Relaxed surfaces of Y2Hf2Mo7O28 (C2/c)

Miller indices refer to the conventional cell with roughly a = 21.1 Å, b = 10.0 Å, c = 14.0 Å, beta = 113.3°. A slab's termination, or an adsorbate's site, needn't be the most stable one. Unless it was free, the lattice is the bulk crystal's, which may come from another functional.

A (31-2) slab (12 Hf, 42 Mo, 168 O and 12 Y atoms), relaxed in r2SCAN with the first 140 atoms held:
234
Lattice="14.5651 0 0 1.4168 18.0262 0 0 0 32.4459" pbc="T T F"
O 7.297 12.207 11.94
O 6.376 6.366 12.034
O 3.117 17.892 12.017
O 4.021 7.927 12.101
Mo 12.226 8.064 12.066
O 7.625 9.38 12.193
O 4.993 10.486 12.217
O 10.559 7.67 12.337
O 11.902 4.148 12.361
O 9.216 5.111 12.409
O 13.63 11.917 12.354
O 2.848 2.474 12.538
Mo 4.699 6.392 12.529
O 15.336 14.218 12.52
O 9.646 2.313 12.608
O 10.903 11.64 12.635
O 9.641 17.523 12.576
O 12.365 17.767 12.627
Mo 6.642 10.714 12.701
O 8.797 14.67 12.741
Mo 15.262 12.516 12.797
O 5.613 3.465 12.939
Mo 10.264 3.884 13.037
O 14.566 4.823 12.975
O 15.042 16.962 13.039
O 5.817 14.308 13.089
O 2.071 9.496 13.203
Mo 2.215 0.953 13.276
O 3.212 15.463 13.259
O 12.99 8.327 13.592
Mo 9.096 16.235 13.635
Mo 13.567 17.461 13.835
O 8.256 7.343 13.877
O 3.469 0.207 14.211
Mo 4.466 14.717 14.193
O 4.61 6.174 14.266
O 0.864 1.362 14.38
Mo 10.982 11.786 14.432
O 7.621 16.734 14.43
O 6.68 10.847 14.495
O 1.068 12.205 14.531
O 12.45 1 14.728
Mo 5.985 3.154 14.672
O 10.343 4.03 14.834
Mo 14.604 4.955 14.768
O 10.298 15.929 14.843
O 5.911 1.451 14.95
Mo 1.982 9.278 14.941
O 3.834 13.195 14.931
O 11.6 13.357 14.862
O 13.022 16.173 14.893
O 7.616 3.753 15.116
O 10.687 8 15.132
O 12.03 10.558 15.061
O 9.344 11.521 15.108
O 1.688 5.184 15.252
O 13.621 6.29 15.277
Mo 9.02 7.605 15.403
O 2.66 7.743 15.368
O 14.87 9.303 15.435
O 13.949 3.463 15.529
O 4.981 15.804 15.452
O 4.819 3.937 15.691
Hf 14.026 1.446 15.932
O 2.898 10.564 15.858
Y 12.845 8.443 15.966
O 15.706 17.407 16.069
Y 6.342 17.623 16.072
O 8.236 8.995 16.223
Hf 2.335 12.494 16.163
O 1.785 14.509 16.223
Hf 7.687 11.011 16.283
Y 3.68 5.882 16.374
O 8.881 6.098 16.377
Hf 9.144 4.033 16.513
Y 11.742 15.061 16.48
O 7.123 12.94 16.587
O 3.785 1.542 16.755
O 9.221 2.015 16.916
O 5.041 7.701 16.994
O 9.717 14.201 17.011
Mo 15.567 15.899 17.042
O 7.362 15.761 17.078
O 6.917 0.295 17.193
O 10.965 17.214 17.169
O 0.989 1.726 17.33
O 15.243 11.983 17.337
O 13.9 15.505 17.314
O 12.556 12.946 17.385
O 2.694 4.027 17.496
O 6.188 10.309 17.515
Mo 8.04 14.227 17.505
O 12.827 1.448 17.611
O 11.565 7.331 17.553
O 14.289 7.575 17.603
O 12.986 10.148 17.584
Mo 8.566 0.523 17.678
O 10.72 4.479 17.718
Mo 2.62 2.324 17.774
O 8.954 11.3 17.915
O 2.4 6.771 18.016
Mo 13.604 11.718 18.013
O 3.342 12.658 17.951
O 7.741 4.117 18.066
O 5.136 5.271 18.235
O 5.411 17.33 18.179
Mo 5.556 8.788 18.253
Mo 11.02 6.043 18.611
O 1.766 16.162 18.569
Mo 0.926 7.27 18.811
O 11.596 15.178 18.854
Mo 6.389 4.525 19.17
O 6.809 8.042 19.187
O 7.951 14.009 19.243
Mo 12.906 1.595 19.409
O 9.545 6.543 19.406
O 4.205 9.197 19.357
O 8.604 0.656 19.471
O 2.991 2.014 19.507
Mo 9.325 10.989 19.648
O 1.225 8.835 19.705
Mo 3.379 12.79 19.745
O 13.524 3.165 19.838
O 12.222 5.738 19.819
O 13.683 11.865 19.811
O 5.757 3.004 19.908
O 14.945 5.982 19.869
O 9.251 9.286 19.926
Mo 5.322 17.113 19.917
O 13.954 0.367 20.037
O 11.268 1.33 20.085
O 10.957 11.588 20.092
O 14.028 15.835 20.109
O 5.028 13.018 20.229
O 2.397 14.125 20.253
O 6 15.578 20.345
O 6.905 5.613 20.429
Mo 12.36 15.44 20.38
O 3.646 17.138 20.411
O 2.724 11.298 20.506
O 9.251 9.886 7.461
O 7.668 3.79 7.77
O 0.893 7.107 7.799
O 3.993 13.626 7.911
O 13.328 1.394 7.971
O 12.665 15.187 8.082
O 6.449 17.55 8.723
O 3.193 6.168 8.969
Mo 9.072 10.051 9.133
Mo 1.66 6.835 9.28
Mo 7.631 3.88 9.448
O 7.559 10.788 9.453
Mo 13.157 1.333 9.642
Mo 4.091 13.381 9.568
O 10.476 11.145 9.817
Mo 12.636 15.199 9.764
O 8.161 5.502 9.938
O 9.128 8.424 9.929
O 3.742 11.666 9.893
O 7.414 0.172 9.977
O 11.446 1.067 10.035
O 5.868 3.583 10.043
O 8.699 2.624 10.097
O 1.877 8.448 10.134
O 0.627 5.556 10.245
O 5.803 13.823 10.152
Mo 7.15 17.796 10.228
O 14.168 0.019 10.262
O 12.232 13.46 10.346
O 14.272 15.583 10.335
O 11.467 16.428 10.288
O 13.658 2.989 10.359
O 2.95 14.511 10.371
Y 9.485 0.576 10.965
Hf 11.952 11.602 10.974
O 4.831 1.142 11.059
O 12.458 9.57 11.101
Hf 13.698 4.77 11.202
O 12.853 6.63 11.181
Y 3.05 9.895 11.187
O 7.076 16.211 11.159
Y 1.637 16.106 11.339
Hf 4.492 3.152 11.362
Y 8.447 7.109 11.503
Hf 7.08 14.226 11.606
O 3.797 5.055 11.671
O 1.852 11.738 11.758
O 8.17 11.767 20.688
O 4.808 0.423 20.775
Hf 2.942 9.279 20.84
Y 1.575 16.396 20.943
Hf 4.113 2.326 21.083
Y 8.385 7.399 21.107
Hf 9.472 0.708 21.244
O 2.946 7.294 21.287
Y 6.971 13.61 21.259
O 12.129 13.935 21.345
O 11.734 16.875 21.264
O 3.774 4.336 21.387
Y 13.685 4.903 21.481
Hf 12.635 11.903 21.472
O 9.511 2.489 22.087
O 10.314 7.922 22.11
O 7.071 8.993 22.074
O 12.355 10.045 22.1
O 9.001 5.459 22.184
Mo 2.871 5.708 22.218
O 13.119 7.076 22.158
O 9.394 17.949 22.201
O 14.47 2.855 22.349
O 4.219 9.682 22.294
O 8.145 15.056 22.312
O 2.737 1.895 22.403
O 11.724 4.412 22.411
O 1.191 5.306 22.469
O 15.459 15.08 22.517
O 1.86 18.002 22.508
O 6.279 11.839 22.553
O 14.11 12.359 22.629
Mo 11.951 8.306 22.682
Mo 10.013 4.145 22.804
Mo 5.931 10.123 22.878
Mo 0.974 1.599 22.998
O 2.462 12.716 22.993
Mo 8.362 16.669 23.165
Mo 15.515 13.454 23.313
O 6.829 17.337 23.477
O 3.572 5.955 23.723
O 11.922 8.317 24.364
O 9.842 4.085 24.475
O 6.028 9.879 24.535
O 9.129 16.398 24.646
O 0.937 1.688 24.676
O 15.336 13.619 24.984

A (100) slab (8 Hf, 28 Mo, 112 O and 8 Y atoms), relaxed in r2SCAN with the first 102 atoms held:
156
Lattice="9.8646 0 0 0 13.8247 0 0 0 36.8268" pbc="T T F"
O 8.519 3.792 12.421
O 1.346 10.704 12.421
O 3.103 5.555 12.497
O 6.762 12.467 12.497
O 6.03 5.212 12.562
O 3.835 12.125 12.562
O 8.256 1.078 13.011
O 1.608 7.99 13.011
Mo 7.282 4.332 13.498
Mo 2.583 11.244 13.498
O 4.09 1.557 13.592
O 5.775 8.469 13.592
O 0.842 2.469 13.654
Mo 2.349 6.606 13.748
O 9.022 9.381 13.654
Mo 7.515 13.518 13.748
O 6.541 2.948 14.235
O 3.324 9.86 14.235
O 8.035 5.383 14.749
O 1.098 5.726 14.684
O 1.829 12.295 14.749
O 8.767 12.638 14.684
O 6.278 0.234 14.825
O 3.587 7.146 14.825
Mo 1.146 2.426 15.358
Mo 8.719 9.338 15.358
O 2.819 2.8 15.663
O 7.046 9.713 15.663
Y 5.037 2.021 15.793
Y 4.827 8.933 15.793
O 0.722 0.792 15.96
O 9.143 7.704 15.96
O 0.096 3.642 16.182
Hf 9.517 5.656 16.192
O 9.769 10.554 16.182
Hf 0.347 12.569 16.192
O 3.936 0.129 16.371
O 5.553 4.214 16.356
O 5.928 7.042 16.371
O 4.312 11.126 16.356
O 6.832 1.369 17.231
O 3.033 8.282 17.231
Mo 6.227 5.562 17.253
Mo 3.638 12.475 17.253
O 8.022 5.387 17.543
O 1.843 12.3 17.543
O 1.026 6.239 17.611
O 8.839 13.151 17.611
O 4.412 2.376 18.029
O 5.453 9.288 18.029
Mo 7.816 0.57 18.413
Mo 2.049 7.482 18.413
O 5.453 5.675 18.798
O 4.412 12.588 18.798
O 8.839 1.813 19.216
O 1.026 8.725 19.216
O 1.843 2.664 19.284
O 8.022 9.577 19.284
Mo 3.638 2.489 19.574
O 3.033 6.682 19.596
Mo 6.227 9.402 19.574
O 6.832 13.595 19.596
O 3.936 1.01 20.456
O 4.312 3.838 20.471
O 5.928 7.922 20.456
O 5.553 10.75 20.471
Hf 0.347 2.395 20.635
O 9.769 4.41 20.645
Hf 9.517 9.307 20.635
O 0.096 11.322 20.645
O 0.722 0.348 20.867
O 9.143 7.26 20.867
Y 4.827 6.031 21.034
Y 5.037 12.943 21.034
O 7.046 5.251 21.164
O 2.819 12.164 21.164
Mo 8.719 5.626 21.468
Mo 1.146 12.538 21.468
O 6.278 0.905 22.002
O 3.587 7.818 22.002
O 8.767 2.326 22.143
O 1.829 2.668 22.078
O 1.098 9.238 22.143
O 8.035 9.581 22.078
O 3.324 5.104 22.592
O 6.541 12.016 22.592
Mo 7.515 1.445 23.079
Mo 2.349 8.358 23.079
O 9.022 5.582 23.173
O 5.775 6.495 23.235
O 0.842 12.495 23.173
O 4.09 13.407 23.235
Mo 2.583 3.72 23.329
Mo 7.282 10.632 23.329
O 8.256 0.061 23.816
O 1.608 6.974 23.816
O 6.762 2.497 24.33
O 3.835 2.839 24.265
O 3.103 9.409 24.33
O 6.03 9.752 24.265
O 1.346 4.26 24.406
O 8.519 11.172 24.406
O 7.453 3.549 7.389
O 9.305 12.483 8.217
O 0.64 5.431 8.279
O 5.645 1.934 8.692
Mo 6.847 3.123 8.907
O 6.022 4.63 9.726
O 3.086 5.595 9.714
Mo 1.256 5.529 9.837
O 6.845 12.288 9.759
Mo 8.724 12.29 9.781
O 8.179 2.421 9.946
O 9.281 10.695 10.397
O 0.59 7.047 10.589
O 0.827 4.033 10.69
O 9.35 13.611 10.77
Hf 4.634 5.225 10.947
O 4.758 0.31 11.046
O 5.031 7.303 11.074
Hf 5.424 12.237 11.119
O 4.201 3.209 11.315
O 5.359 10.177 11.257
Y 9.706 2.105 11.399
O 2.081 1.3 11.527
O 7.664 8.379 11.48
Y 0.017 8.927 11.59
Mo 3.761 1.592 11.882
Mo 5.967 8.578 11.868
Mo 6.104 6.459 24.945
Mo 3.897 13.299 24.959
Y 9.848 12.949 25.237
O 7.784 6.752 25.3
O 2.201 13.497 25.346
Y 0.159 5.947 25.428
O 5.664 4.843 25.512
O 4.506 11.699 25.57
Hf 4.44 9.639 25.708
O 4.834 0.749 25.752
O 5.107 7.742 25.781
Hf 5.231 2.826 25.879
O 9.038 4.019 26.137
O 0.515 8.265 26.056
O 9.274 1.004 26.238
O 0.583 11.181 26.43
O 1.686 5.63 26.881
Mo 8.608 2.522 26.99
Mo 1.141 9.586 27.046
O 6.778 2.456 27.113
O 3.843 3.422 27.101
O 3.019 9.588 27.068
Mo 3.018 4.929 27.92
O 4.22 6.118 28.135
O 9.224 2.621 28.548
O 0.56 9.393 28.61
O 2.411 4.502 29.438

A (112) slab (12 Hf, 42 Mo, 168 O and 12 Y atoms), relaxed in r2SCAN with the first 128 atoms held:
234
Lattice="11.5035 0 0 3.6211 23.817 0 0 0 32.0103" pbc="T T F"
O 4.547 0.015 11.966
Mo 6.105 6.602 12.01
Mo 13.341 16.299 12.227
O 12.676 17.969 12.158
Mo 0.984 1.815 12.296
O 8.866 3.488 12.342
O 12.194 12.605 12.419
O 4.991 18.244 12.362
Mo 8.586 10.419 12.525
O 8.14 20.999 12.537
O 6.611 1.83 12.57
O 3.907 2.764 12.647
O 9.247 8.743 12.637
O 5.966 15.44 12.565
O 10.976 20.506 12.73
O 3.192 11.294 12.774
O 5.434 21.079 12.894
Mo 4.994 1.365 12.96
O 2.562 5.233 13.06
O 10.16 5.985 13.103
O 9.822 13.876 13.305
O 8.774 0.383 13.35
O 4.978 9.469 13.521
Mo 13.188 11.747 13.547
Mo 5.102 19.527 13.609
Mo 9.414 20.579 13.633
Mo 9.211 4.541 13.694
O 5.917 6.82 13.72
O 1.073 2.413 13.936
O 13.624 15.905 13.891
O 12.238 10.303 14.138
O 8.333 11.055 14.181
Mo 5.9 14.924 14.281
O 9.082 19.026 14.347
O 7.703 4.995 14.467
O 3.541 19.6 14.512
O 1.648 7.545 14.604
O 6.988 13.524 14.594
O 4.929 0.848 14.677
Mo 2.309 5.869 14.717
O 4.284 14.458 14.672
O 6.377 19.107 14.704
O 10.205 3.683 14.822
O 2.029 12.801 14.899
Mo 9.911 14.474 14.946
O 9.525 21.862 14.879
Mo 12.679 23.806 15.015
O 8.981 15.956 15.067
O 13.343 22.136 15.084
Mo 4.79 9.687 15.232
O 11.569 14.797 15.326
O 6.348 16.273 15.275
O 3.844 5.912 15.518
O 1.206 4.868 15.62
O 3.057 9.937 15.647
O 10.184 1.097 15.728
O 5.798 11.082 15.738
Hf 12.628 9.161 15.775
O 7.516 0.098 15.935
Y 6.245 6.063 15.926
Hf 7.65 12.037 15.9
O 12.468 19.399 15.92
O 1.32 0.496 15.973
O 5.346 8.264 16.038
Y 2.321 14.766 15.983
Y 7.966 17.811 16.028
Y 0.42 2.698 16.084
O 10.653 8.662 16.075
O 9.322 13.178 16.09
Hf 14.14 20.54 16.11
Hf 9.162 23.416 16.236
O 7.984 7.663 16.282
O 4.488 21.496 16.272
O 5.459 3.892 16.391
O 7.229 22.641 16.363
O 2.822 2.848 16.492
O 3.939 16.304 16.735
O 10.221 17.78 16.685
Mo 5.496 22.89 16.779
O 8.447 10.441 16.927
O 12.809 16.621 16.943
Mo 9.111 8.771 16.996
O 12.265 10.715 17.131
Mo 11.879 18.103 17.065
O 8.257 19.776 17.111
O 7.964 5.077 17.188
Mo 4.357 2.891 17.294
O 1.736 7.912 17.334
O 3.91 13.471 17.306
O 6.002 18.119 17.339
O 5.018 1.215 17.406
O 3.299 19.053 17.416
O 10.466 3.765 17.544
O 6.746 12.977 17.499
O 12.708 13.551 17.663
Mo 4.386 17.653 17.729
O 13.457 21.522 17.829
O 9.552 22.274 17.872
O 5.592 6.347 18.074
O 8.166 16.672 18.119
O 0.749 1.941 18.29
Mo 8.958 4.219 18.316
Mo 12.376 11.998 18.378
Mo 5.185 13.051 18.402
Mo 8.602 20.83 18.463
O 5.308 23.108 18.489
O 9.394 8.377 18.66
O 11.968 18.701 18.705
O 8.008 2.775 18.907
O 4.104 3.527 18.95
Mo 1.671 7.396 19.05
O 4.852 11.498 19.116
O 7.095 21.284 19.236
O 10.814 12.072 19.281
O 8.922 0.017 19.373
O 2.758 5.996 19.363
O 11.558 6.93 19.441
O 4.321 17.137 19.446
O 2.147 11.578 19.473
Mo 13.204 22.158 19.486
O 5.295 14.334 19.648
O 9.596 19.972 19.591
O 9.303 5.272 19.668
Mo 5.681 6.946 19.715
Mo 8.449 16.278 19.784
O 9.114 14.608 19.853
Mo 0.561 2.159 20.001
O 2.118 8.745 20.044
O 6.103 19.571 7.302
O 9.142 4.663 7.512
O 10.146 22.667 7.722
O 8.719 17.305 8.35
O 13.846 22.483 8.255
O 6.953 12.833 8.406
O 11.522 3.775 8.591
O 1.524 7.888 8.581
O 3.813 20.32 8.744
Mo 5.347 19.499 8.811
Mo 9.912 4.194 8.946
O 5.05 17.738 9.341
Mo 9.865 22.531 9.372
O 8.107 22.516 9.633
O 9.043 2.779 9.669
Mo 14.248 22.007 9.814
O 5.775 14.943 9.904
Mo 6.526 13.291 9.972
Mo 9.032 17.044 9.976
O 10.624 20.962 10.003
O 9.984 5.736 10.107
O 9.683 15.389 10.144
O 6.344 20.286 10.072
O 6.973 0.128 10.192
Mo 1.829 7.669 10.213
O 4.442 22.435 10.232
O 2.597 6.017 10.446
O 10.331 18.202 10.523
O 13.367 20.423 10.511
O 5.31 12.084 10.584
O 2.897 8.989 10.728
O 13.31 23.175 10.786
O 8.022 13.317 10.936
Hf 5.417 16.671 10.93
O 7.472 17.175 10.882
O 11.749 7.791 11.116
Hf 11.692 19.647 11.061
Y 6.472 22.21 11.126
Y 8.609 1.278 11.176
O 1.727 3.094 11.155
O 5.429 7.983 11.198
Y 10.325 13.634 11.273
O 3.384 16.184 11.324
Hf 3.225 4.359 11.463
O 5.169 5.128 11.486
Hf 9.888 7.036 11.509
Y 4.697 10.203 11.451
O 7.827 6.563 11.573
O 9.73 11.369 11.606
O 12.137 15.189 11.573
O 7.057 10.298 11.7
O 10.839 1.604 11.858
O 1.846 0.306 12.203
O 4.819 8.454 19.808
O 7.329 7.156 20.152
O 14.733 22.279 20.31
O 10.342 2.197 20.437
O 9.652 17.389 20.438
O 12.06 21.208 20.405
Hf 8.281 1.724 20.502
O 1.497 3.632 20.525
Hf 3.44 4.401 20.547
Y 5.589 22.374 20.56
O 6.902 16.393 20.686
Y 11.465 18.943 20.738
O 1.236 0.777 20.812
Y 9.56 7.482 20.835
O 6.419 0.97 20.895
O 4.938 5.666 20.855
Y 3.814 10.367 20.885
Hf 10.098 12.931 20.949
O 2.815 15.402 21.128
Hf 4.87 15.906 21.08
O 13.768 19.261 21.074
O 8.48 9.402 21.224
O 7.389 23.589 21.283
O 4.976 20.493 21.426
O 8.423 12.154 21.5
O 11.459 14.375 21.487
O 4.068 2.743 21.564
Mo 4.836 1.092 21.798
O 11.196 8.633 21.819
O 5.844 10.142 21.779
O 8.185 3.024 21.904
O 3.943 12.291 21.938
O 12.107 17.188 21.866
O 11.165 11.615 22.007
Mo 12.758 15.533 22.034
Mo 3.761 19.286 22.039
O 4.511 17.635 22.106
Mo 7.541 10.57 22.197
O 9.126 5.981 22.341
O 2.18 10.061 22.377
Mo 11.925 10.046 22.638
O 5.236 14.839 22.669
Mo 8.257 4.566 23.065
Mo 4.939 13.078 23.2
O 6.474 12.257 23.266
O 5.142 0.872 23.429
O 6.647 4.985 23.419
O 3.333 19.744 23.604
O 13.071 15.272 23.661
O 7.944 10.094 23.755
O 11.644 9.91 24.289
O 9.026 4.097 24.499
O 4.183 13.006 24.709

A (210) slab (16 Hf, 56 Mo, 224 O and 16 Y atoms), relaxed in r2SCAN with the first 164 atoms held:
312
Lattice="13.8247 0 0 -5.7731 27.5032 0 0 0 31.1321" pbc="T T F"
O -3.56 22.67 11.99
O 1.225 0.4 12.121
O 12.638 4.864 12.133
Mo 5.562 8.476 12.06
O 9.238 15.563 12.126
O 6.826 20.027 12.138
O -1.237 10.855 12.217
Mo 2.489 11.951 12.199
O -2.653 18.892 12.205
O 5.839 25.26 12.269
O 5.383 5.435 12.596
O 9.713 6.781 12.63
O 6.682 12.4 12.605
Mo -1.287 15.058 12.576
O 9.381 3.963 12.694
O 5.582 17.672 12.739
O 2.376 10.319 12.768
O 0.061 18.669 12.811
O -0.222 25.894 12.789
O 7.042 8.076 12.901
O 4.214 8.335 13.173
O 0.348 14.943 13.303
O 3.896 0.709 13.407
O 4.817 21.738 13.387
O 3.352 24.142 13.42
O 3.796 26.964 13.394
O 2.497 20.1 13.484
Mo 6.452 21.015 13.523
Hf 2.77 22.168 13.481
Y 8.918 1.75 13.613
Mo 4.595 25.435 13.557
O 6.724 0.988 13.658
O 1.078 4.065 13.689
Mo -0.306 5.11 13.677
O 2.664 13.036 13.658
Hf 2.395 15.05 13.731
O 2.326 17.137 13.655
O 7.668 22.341 13.664
Y 2.005 1.901 13.76
O 0.234 6.748 13.766
Mo -3.193 19.029 13.839
O 0.755 22.479 13.797
Mo -0.397 27.383 13.832
O 3.792 3.465 13.929
Y 2.021 8.313 13.936
Mo -1.35 10.334 13.864
O -2.503 15.238 13.898
Mo 1.445 18.687 13.856
Mo 4.332 5.103 14.019
O 2.948 6.148 14.007
O 11.126 9.225 14.038
O 4.41 15.375 14.032
O -4.073 20.579 14.04
Hf -4.142 22.666 13.965
O -4.412 24.68 14.038
Y 8.933 8.463 14.082
Mo 7.482 12.282 14.139
Hf 9.307 15.548 14.215
Mo 5.626 16.702 14.173
O 9.581 17.617 14.212
O 0.129 9.505 14.289
O 8.282 10.752 14.301
O 8.725 13.575 14.276
O 7.26 15.979 14.309
O -2.095 22.773 14.393
O -0.188 1.879 14.523
O 10.809 2.138 14.795
O -1.525 11.823 14.907
O -1.809 19.047 14.884
O -4.123 27.397 14.928
O 8.469 6.25 15.001
O 6.495 20.044 14.957
O 8.138 3.432 15.066
O 12.467 4.779 15.099
Mo -0.461 22.659 15.119
O 5.395 25.317 15.091
O 6.239 12.457 15.427
O 0.905 18.825 15.491
Mo -4.237 25.766 15.497
O -0.51 26.862 15.479
Mo 12.288 1.737 15.636
O 5.212 5.349 15.562
O 7.146 8.679 15.641
O 2.8 9.813 15.575
O 5.251 17.69 15.557
O 2.839 22.154 15.57
O 8.562 0.641 15.653
O 1.813 15.046 15.705
O 2.656 2.187 16.041
Mo 8.512 4.845 16.013
O -4.416 22.724 16.033
O -0.417 21.253 16.131
O -0.086 24.071 16.066
O 12.175 0.106 16.204
O 1.557 7.459 16.175
O 9.86 8.456 16.248
O 9.577 15.68 16.225
O -2.757 25.365 16.337
O 8.24 25.625 16.609
O 10.147 4.73 16.739
O 0.792 11.524 16.823
O -0.23 16.751 16.831
O 7.922 17.998 16.843
O -1.529 9.886 16.92
Hf -1.256 11.955 16.918
O -0.674 13.928 16.856
Mo 2.426 10.801 16.959
Mo 0.57 15.221 16.993
Y -0.881 19.04 17.05
O 12.463 2.823 17.094
O 12.125 6.924 17.092
O 3.642 12.128 17.1
O -3.075 18.278 17.094
O 5.104 21.355 17.126
Mo 3.72 22.4 17.113
Hf 12.194 4.837 17.167
O 10.554 12.265 17.234
Y 6.031 19.191 17.196
O 4.26 24.038 17.203
Mo 8.449 0.12 17.3
O 7.296 5.024 17.335
Mo 11.244 8.474 17.293
Mo 6.606 8.816 17.276
Mo 9.402 17.17 17.268
Hf 5.656 12.453 17.401
O 7.818 20.755 17.366
O 6.974 23.438 17.443
Y 6.046 25.602 17.373
O 0.384 5.162 17.468
O 5.726 10.366 17.477
O 5.387 14.467 17.475
Mo 8.358 22.393 17.455
Y -0.866 25.753 17.519
O 1.327 26.515 17.474
Mo 3.456 2.069 17.575
Mo 1.6 6.489 17.609
O 5.555 7.404 17.648
O 4.256 0.539 17.738
O 4.699 3.361 17.713
Hf 5.282 5.335 17.651
O 3.234 5.765 17.745
O 4.155 26.794 17.725
O 7.704 12.56 17.829
O 3.838 19.168 17.959
O 1.01 19.428 18.231
O 8.274 1.61 18.343
O 7.99 8.834 18.321
O 2.469 9.831 18.394
O 5.675 17.184 18.364
O -1.33 23.54 18.438
O 1.369 15.103 18.527
O -1.661 20.722 18.502
O 2.668 22.069 18.536
Mo 9.338 12.445 18.556
O 2.213 2.244 18.863
O 10.704 8.611 18.927
Mo 5.562 15.553 18.933
O 9.288 16.649 18.915
O 1.225 7.476 18.994
O -1.186 11.941 19.006
O -4.587 22.639 18.999
O 6.826 27.103 19.011
O 11.612 4.833 19.142
Mo 2.489 19.027 19.072
O 7.767 21.902 7.56
O 2.737 26.208 7.567
O 2.427 23.622 8.279
O 7.121 1.292 8.808
O 2.869 2.8 8.805
O 3.001 20.941 8.808
O 2.372 15.362 8.908
Mo 2.615 25.181 8.898
O 1.789 7.869 8.96
O -3.049 22.976 9.141
Mo 7.296 21.754 9.177
O 9.844 1.587 9.281
O 9.641 15.49 9.302
O 6.196 20.308 9.34
O 1.262 0.448 9.355
O 9.319 8.815 9.357
O 4.718 13.964 9.642
O -0.137 9.785 9.743
O 6.558 23.416 9.747
O 12.269 2.92 9.816
O -0.735 6.809 9.816
O 0.783 4.478 9.919
O 7.839 11.196 9.871
O 4.225 25.261 9.855
O 1.035 25.573 9.869
O 6.187 27.32 9.916
O 10.808 11.201 9.961
O 4.52 16.823 10.018
Mo 2.451 3.756 10.123
Mo 0.537 8.137 10.059
Mo 3.618 15.297 10.058
O 8.695 21.385 10.099
Mo 11.214 1.448 10.242
Hf 12.636 4.857 10.175
O 3.7 5.102 10.246
O 5.861 3.376 10.306
Mo 9.299 10.222 10.305
Y -0.971 11.714 10.309
O 7.52 17.088 10.309
O 1.028 19.546 10.291
Hf 6.189 25.277 10.302
Mo 6.593 1.678 10.352
O 10.582 5.205 10.367
O 7.385 14.142 10.401
Mo 2.576 20.502 10.366
Y 6.076 12.323 10.483
Mo 8.434 15.57 10.493
O -1.644 20.881 10.517
O 5.435 7.367 10.612
Y 5.86 18.567 10.576
Mo -2.382 22.533 10.614
O 8.232 25.649 10.562
O -2.618 26.183 10.594
Hf 5.653 5.339 10.666
Mo -4.312 26.924 10.675
O 5.434 0.371 10.865
O 7.72 5.501 10.894
Y -0.902 18.861 10.853
O -1.1 23.768 10.925
Hf -0.644 25.805 10.856
O 3.842 19.452 10.985
O 3.922 12.049 11.224
O 1.071 12.311 11.195
O 5.691 10.089 11.434
O 7.955 1.72 11.453
O 2.488 21.971 11.482
O 2.486 2.803 11.585
O -1.556 13.667 11.558
O -1.266 16.479 11.552
Mo 9.346 5.367 11.663
O 1.223 8.056 11.68
O 2.833 15.028 11.715
O 10.709 1.545 11.914
O 9.244 9.718 11.998
O -1.192 17.785 19.134
O -2.658 25.958 19.218
O 5.218 12.475 19.418
O 6.828 19.448 19.452
Mo -1.294 22.136 19.469
O 5.566 24.701 19.548
O 5.564 5.532 19.65
O 9.318 11.024 19.58
O 9.608 13.836 19.574
O 2.361 17.414 19.698
O 0.097 25.784 19.679
O 6.98 15.192 19.937
O 4.13 15.454 19.909
O 4.21 8.051 20.147
O 9.152 3.735 20.207
O 0.331 22.002 20.238
Hf 8.695 1.698 20.276
Y 8.954 8.642 20.279
O 2.617 27.133 20.267
Mo 12.363 0.579 20.457
O 10.669 1.32 20.538
Mo 10.433 4.97 20.519
O 2.616 20.136 20.52
Hf 2.399 22.164 20.466
O -0.18 1.854 20.57
O 9.696 6.622 20.615
Y 2.191 8.936 20.557
Mo -0.383 11.933 20.639
Y 1.976 15.18 20.649
O 0.667 13.361 20.731
Hf 1.863 2.226 20.83
Mo 5.475 7.001 20.766
O 7.024 7.957 20.842
O 0.532 10.415 20.823
Y 9.022 15.789 20.823
Mo -1.248 17.281 20.827
O -2.53 22.298 20.765
O 2.19 24.127 20.826
Mo 1.458 25.825 20.78
O 4.351 22.402 20.886
Mo -3.163 26.055 20.891
O -0.643 6.118 21.033
Hf -4.584 22.646 20.957
Mo 5.601 23.747 21.009
O 3.531 10.68 21.114
Mo 4.434 12.206 21.074
Mo 7.515 19.367 21.073
O 1.865 0.183 21.216
O -2.757 16.302 21.171
O 7.268 23.025 21.213
O 7.016 1.93 21.263
O 3.827 2.242 21.277
O 0.213 16.307 21.261
O 8.787 20.694 21.316
O -4.217 24.583 21.316
O 1.493 4.087 21.385
O 8.189 17.718 21.389
O 3.334 13.539 21.49
O 1.855 7.195 21.792
O -1.59 12.013 21.83
O -1.267 18.688 21.776
O 6.789 27.056 21.777
O -1.792 25.917 21.851
O 11.1 4.528 21.991
Mo 0.756 5.749 21.955
Mo 5.437 2.322 22.235
O 5.68 12.141 22.225
O 6.262 19.634 22.172
O 5.05 6.562 22.325
O 5.183 24.704 22.327
O 0.93 26.211 22.324
O 5.624 3.882 22.853
O 5.315 1.295 23.565
O 0.284 5.601 23.573
